Relaxed structures: GaAs0.625P0.375/Al0.5Ga0.5As0.625P0.375 on GaAs(001)

Each layer is strained to the substrate's lattice, and an alloy is one quasirandom cell.

A superlattice of the two layers (Al14As32Ga34P16), relaxed in r2SCAN:
96
Lattice="7.9917 0 0 0 7.9917 0 0 0 33.0093" pbc="T T T"
Ga 0.001 4.007 0.623
Ga 7.98 7.979 0.624
Ga 4.009 0.001 0.666
Ga 3.996 3.994 0.665
As 1.992 4.005 2.045
As 6.001 4.004 2.045
As 1.992 7.981 2.049
As 6.001 7.983 2.07
Ga 1.992 2.004 3.438
Ga 6.001 2.01 3.445
Ga 2.032 5.986 3.474
Ga 5.96 5.981 3.48
As 3.995 2.014 4.836
P 3.995 5.976 4.821
As 0.002 2.016 4.855
As 0.002 5.977 4.853
Ga 3.995 4.049 6.23
Ga 3.996 7.936 6.155
Ga 0 7.991 6.218
Ga 0.001 3.999 6.291
P 2.015 4.012 7.579
P 5.976 4.012 7.579
As 2.017 7.979 7.582
As 5.975 7.979 7.582
Ga 2.051 2.049 8.914
Ga 5.94 2.048 8.916
Ga 2.002 5.947 8.957
Ga 5.989 5.947 8.958
As 0.001 2.013 10.273
P 3.994 2.015 10.27
P 0.001 5.977 10.268
P 3.994 5.978 10.268
Ga -0.001 4.05 11.642
Ga 3.996 3.999 11.591
Ga 0.004 7.936 11.616
Ga 3.992 7.989 11.563
As 2.016 4.012 13.016
As 5.975 4.013 13.017
As 2.018 7.975 13.012
As 5.974 7.975 12.993
Ga 2.002 2.005 14.396
Ga 5.988 1.993 14.383
Ga 2.058 5.987 14.448
Ga 5.934 5.999 14.436
As 4.003 1.997 15.81
As 7.983 2.001 15.79
P 4.003 5.99 15.825
As 7.985 5.991 15.787
Ga 4.042 4.035 17.191
Al 7.947 4.001 17.196
Al 3.993 7.946 17.176
Al 0.003 7.987 17.177
As 1.991 4.001 18.558
P 6 4.002 18.561
As 1.993 7.985 18.592
As 5.999 7.987 18.569
Al 6.025 2.044 19.924
Ga 6.033 5.947 19.936
Al 1.962 2.015 19.975
Al 1.952 5.975 19.984
As 4.01 2.016 21.322
P 7.973 2.017 21.292
As 4.009 5.976 21.326
P 7.973 5.975 21.309
Al 7.98 0.002 22.594
Ga 7.946 3.995 22.649
Ga 4.004 0 22.706
Ga 4.046 3.997 22.753
As 1.961 0.003 24.057
As 6.027 0.001 24.057
As 1.968 3.992 24.058
P 6.027 3.995 24.06
Ga 6.046 2.044 25.419
Ga 6.046 5.947 25.418
Al 1.945 2.007 25.47
Ga 1.944 5.982 25.461
As 4.013 2.014 26.803
P 7.974 2.015 26.807
As 4.012 5.979 26.805
P 7.975 5.978 26.805
Al 7.95 3.998 28.14
Al 7.975 7.99 28.087
Al 4.012 0.002 28.19
Ga 4.045 3.996 28.239
As 1.963 0.003 29.528
As 6.03 0.002 29.554
As 1.964 3.993 29.553
P 6.032 3.993 29.556
Al 6.057 2.04 30.925
Ga 6.051 5.95 30.915
Al 1.942 5.998 30.94
Al 1.936 1.994 30.952
As 4.004 2 32.268
P 7.985 2.002 32.316
As 4.002 5.99 32.272
P 7.986 5.989 32.297
